Relaxed structures: Im-3m Li(110) on P6/mmm ThIr5(11-21)

11 cells of Li(110) on 2 of ThIr5(11-21), with [1-15] along [1-100]; the film is strained by +3.3% and −4.2% in the plane and +0.1% along its normal. The learned potential PET-MAD placed the film on the substrate, for up to three pairs of terminations. DFT then relaxed up to 6 Å on each side of the interface, with the rest of the substrate held and the rest of the film rigid, and the same atoms of each slab alone.

The interface (Ir60Li55Th12), relaxed in r2SCAN+rVV10:
127
Lattice="6.1242 6.7943 0 -7.5378 6.7943 0 0 0 36" pbc="T T F"
Ir -1.436 3.248 6.544
Ir -2.143 10.042 6.544
Ir -4.099 7.872 6.55
Ir 2.732 7.872 6.55
Ir 0.764 2.121 6.864
Ir -2.742 5.803 6.86
Ir 4.089 5.803 6.86
Ir 0.057 8.915 6.864
Th 0.394 5.787 6.973
Th -0.312 12.582 6.973
Ir 2.969 3.479 7.431
Ir 2.262 10.273 7.431
Ir -1.715 4.397 8.867
Ir -5.262 8.046 8.868
Ir 1.57 8.046 8.868
Th -2.211 8.146 8.888
Th 4.62 8.146 8.888
Ir -2.422 11.192 8.867
Ir 0.857 3.571 9.039
Ir -4.172 5.57 9.043
Ir 2.659 5.57 9.043
Ir 0.15 10.365 9.039
Ir -6.681 6.021 9.922
Ir 0.15 6.021 9.922
Ir 0.61 1.621 10.95
Ir -2.263 6.011 10.947
Ir 4.568 6.011 10.947
Ir -0.097 8.415 10.95
Ir -0.667 3.907 11.254
Ir -4.662 7.056 11.252
Ir 2.169 7.056 11.252
Ir -1.374 10.702 11.254
Th 2.732 3.684 11.366
Th 2.025 10.479 11.366
Ir -1.688 1.521 12.283
Ir -2.395 8.316 12.283
Ir 0.353 2.76 13.41
Ir -2.041 3.893 13.41
Th -6.831 6.157 13.41
Ir -3.416 6.157 13.41
Th 0 6.157 13.41
Ir 3.416 6.157 13.41
Ir -4.79 8.422 13.41
Ir 2.041 8.422 13.41
Ir -0.353 9.554 13.41
Ir -2.748 10.687 13.41
Ir -4.443 4.004 14.559
Ir 2.388 4.004 14.553
Ir -0.085 4.082 15.592
Ir -4.784 6.449 15.596
Ir 2.051 6.452 15.591
Th -2.618 8.513 15.569
Th 4.21 8.514 15.572
Ir -0.786 10.879 15.598
Ir 1.351 1.869 15.746
Ir -2.429 5.253 15.732
Ir 4.406 5.26 15.74
Ir 0.658 8.668 15.742
Ir -0.299 6.423 16.772
Ir -1.001 13.213 16.805
Th 2.149 4.223 17.545
Th -4.687 4.226 17.578
Ir -1.388 4.199 17.861
Ir -5.03 7.723 17.872
Ir 1.802 7.718 17.872
Ir -2.085 10.998 17.867
Ir -0.064 1.904 18.135
Ir -2.622 6.636 18.128
Ir -0.767 8.712 18.105
Ir 4.223 6.655 18.15
Ir -3.22 9.051 19.036
Ir 3.595 9.061 19.039
Li -0.038 6.211 19.218
Li -6.938 6.261 19.294
Li 1.749 2.208 20.003
Li 4.092 4.79 19.981
Li 0.975 8.934 20.004
Li -0.338 3.666 20.13
Li -2.665 4.81 20.054
Li -4.318 6.84 20.222
Li -1.128 10.428 20.201
Li 2.546 6.822 20.264
Li -1.617 7.655 20.379
Li -1.033 0.985 20.609
Li -3.435 9.098 21.772
Li 2.941 9.349 21.826
Li 2.205 4.274 22.315
Li -5.193 4.932 22.271
Li 0.575 6.6 22.425
Li -2.215 12.058 22.549
Li -6.283 7.745 22.583
Li -0.602 3.615 22.733
Li -2.379 6.149 22.671
Li -0.578 9.201 22.715
Li -1.396 2.055 24.904
Li 1.645 2.673 24.904
Li -2.895 4.526 24.904
Li 0.146 5.143 24.904
Li 3.187 5.761 24.904
Li -4.394 6.996 24.904
Li -1.353 7.614 24.904
Li 1.688 8.232 24.904
Li -2.852 10.085 24.904
Li 0.189 10.702 24.904
Li -1.31 13.173 24.904
Li 0.875 1.134 27.322
Li -0.624 3.605 27.322
Li 2.417 4.222 27.322
Li -5.163 5.458 27.322
Li -2.123 6.075 27.322
Li 0.918 6.693 27.322
Li 3.959 7.311 27.322
Li -3.622 8.546 27.322
Li -0.581 9.164 27.322
Li 2.46 9.781 27.322
Li -2.08 11.634 27.322
Li -1.409 2.074 29.682
Li 1.631 2.692 29.682
Li -2.908 4.545 29.682
Li 0.132 5.162 29.682
Li 3.173 5.78 29.682
Li -4.407 7.015 29.682
Li -1.367 7.633 29.682
Li 1.674 8.251 29.682
Li -2.866 10.104 29.682
Li 0.175 10.721 29.682
Li -1.324 13.192 29.682

The strained slab of Im-3m Li(110) alone (Li55), relaxed in r2SCAN+rVV10:
55
Lattice="6.1242 6.7943 0 -7.5378 6.7943 0 0 0 23.04" pbc="T T F"
Li -1.759 2.252 6.736
Li -0.215 5.353 6.738
Li 2.813 5.963 6.744
Li -4.762 7.203 6.726
Li -0.157 10.912 6.747
Li 1.281 2.88 6.771
Li -3.232 4.742 6.785
Li 5.852 6.576 6.776
Li -1.72 7.816 6.784
Li 1.319 8.43 6.758
Li -3.199 10.293 6.761
Li 0.627 1.23 9.135
Li -0.857 3.711 9.106
Li 2.191 4.327 9.124
Li -5.382 5.562 9.113
Li -2.357 6.181 9.14
Li 0.674 6.783 9.123
Li 3.722 7.389 9.111
Li -3.862 8.639 9.113
Li -0.804 9.272 9.124
Li 2.24 9.874 9.133
Li -2.301 11.732 9.137
Li -1.443 2.033 11.537
Li 1.597 2.651 11.537
Li -2.942 4.503 11.537
Li 0.098 5.121 11.537
Li 3.139 5.739 11.537
Li -4.441 6.974 11.537
Li -1.401 7.592 11.537
Li 1.64 8.21 11.537
Li -2.9 10.062 11.537
Li 0.141 10.68 11.537
Li -1.358 13.151 11.537
Li 0.828 1.112 13.954
Li -0.671 3.583 13.954
Li 2.369 4.2 13.954
Li -5.211 5.436 13.954
Li -2.17 6.053 13.954
Li 0.871 6.671 13.954
Li 3.911 7.288 13.954
Li -3.669 8.524 13.954
Li -0.628 9.142 13.954
Li 2.412 9.759 13.954
Li -2.128 11.612 13.954
Li -1.457 2.052 16.314
Li 1.584 2.67 16.314
Li -2.956 4.522 16.314
Li 0.085 5.14 16.314
Li 3.126 5.758 16.314
Li -4.455 6.993 16.314
Li -1.414 7.611 16.314
Li 1.627 8.229 16.314
Li -2.913 10.082 16.314
Li 0.128 10.699 16.314
Li -1.371 13.17 16.314

The interface (Ir60Li55Th12), relaxed in r2SCAN+rVV10:
127
Lattice="6.1242 6.7943 0 -7.5378 6.7943 0 0 0 38.4" pbc="T T F"
Ir -3.666 3.308 7.584
Ir -4.372 10.103 7.584
Ir 0.702 3.429 8.297
Ir -1.65 4.461 8.286
Ir -4.052 5.741 8.296
Ir 2.779 5.741 8.296
Ir -5.314 7.981 8.288
Ir 1.517 7.981 8.288
Th -2.171 8.111 8.33
Th 4.66 8.111 8.33
Ir -0.005 10.224 8.297
Ir -2.357 11.256 8.286
Ir -6.604 5.954 9.076
Ir 0.227 5.954 9.076
Ir 0.629 1.579 10.285
Ir -2.219 5.999 10.286
Ir 4.612 5.999 10.286
Ir -0.078 8.373 10.285
Ir -0.63 3.914 10.608
Ir -4.663 7.017 10.607
Ir 2.168 7.017 10.607
Ir -1.336 10.709 10.608
Th 2.66 3.752 10.7
Th 1.953 10.546 10.7
Ir -1.728 1.557 11.457
Ir -2.434 8.351 11.457
Ir 0.353 2.76 12.751
Ir -2.041 3.893 12.751
Th -6.831 6.157 12.751
Ir -3.416 6.157 12.751
Th 0 6.157 12.751
Ir 3.416 6.157 12.751
Ir -4.79 8.422 12.751
Ir 2.041 8.422 12.751
Ir -0.353 9.554 12.751
Ir -2.748 10.687 12.751
Ir -4.436 3.999 13.878
Ir 2.395 3.999 13.878
Th -1.991 1.8 14.799
Th -2.719 8.596 14.907
Ir 1.432 1.754 14.983
Ir -2.28 5.154 14.998
Ir 4.533 5.203 14.972
Ir 0.776 8.525 15.004
Ir 0.091 4.018 15.131
Ir 2.146 6.287 15.148
Ir -4.592 6.354 15.159
Ir -0.678 10.696 15.159
Ir -0.914 13.135 16.054
Ir -0.31 6.436 16.208
Ir -0.156 1.926 17.127
Ir 4.159 6.732 17.121
Th -4.543 4.098 17.219
Th 2.195 4.176 17.211
Ir -2.85 6.478 17.201
Ir -0.622 8.955 17.172
Ir -1.286 4.256 17.36
Ir 1.755 7.628 17.391
Ir -5.178 7.766 17.36
Ir -2.157 11.117 17.351
Ir -2.996 8.855 18.358
Ir -2.397 2.177 18.66
Th -1.172 13.314 19.074
Th -0.576 6.672 19.173
Ir -0.113 3.203 19.463
Ir 2.971 6.627 19.541
Ir -4.115 6.759 19.548
Ir -1.013 10.156 19.524
Ir -2.594 4.729 19.62
Ir 1.161 8.905 19.616
Ir -5.312 9.222 19.697
Ir -3.567 11.136 19.798
Li -5.11 4.63 20.674
Li 1.559 4.777 20.67
Li -2.865 8.742 20.95
Li -1.42 1.497 21.036
Li 2.824 9.766 21.337
Li -0.931 4.378 21.629
Li 1.549 7.363 21.604
Li -5.663 7.505 21.623
Li -1.751 11.342 21.642
Li -3.056 6.084 21.862
Li -0.216 9.195 21.854
Li 3.721 5.934 22.126
Li 2.735 3.201 22.26
Li -0.057 2.351 23.685
Li -0.921 7.418 23.95
Li 0.799 10.972 23.91
Li 1.071 5.263 23.971
Li -1.319 13.146 23.971
Li 2.798 8.218 24.079
Li -2.427 10.116 24.133
Li -2.233 4.492 24.187
Li -4.211 7.376 24.158
Li -3.101 3.062 26.434
Li -0.06 3.68 26.434
Li 2.981 4.297 26.434
Li -4.6 5.533 26.434
Li -1.559 6.15 26.434
Li 1.482 6.768 26.434
Li 4.522 7.386 26.434
Li -6.099 8.003 26.434
Li -3.058 8.621 26.434
Li -0.017 9.239 26.434
Li -1.516 11.709 26.434
Li -0.83 2.141 28.851
Li 2.211 2.759 28.851
Li -2.329 4.612 28.851
Li 0.712 5.229 28.851
Li 3.753 5.847 28.851
Li -6.868 6.465 28.851
Li -3.828 7.082 28.851
Li -0.787 7.7 28.851
Li 2.254 8.318 28.851
Li -2.286 10.171 28.851
Li 0.755 10.788 28.851
Li -3.114 3.081 31.211
Li -0.074 3.699 31.211
Li 2.967 4.316 31.211
Li -4.613 5.552 31.211
Li -1.572 6.169 31.211
Li 1.468 6.787 31.211
Li 4.509 7.405 31.211
Li -6.112 8.022 31.211
Li -3.071 8.64 31.211
Li -0.031 9.258 31.211
Li -1.53 11.728 31.211
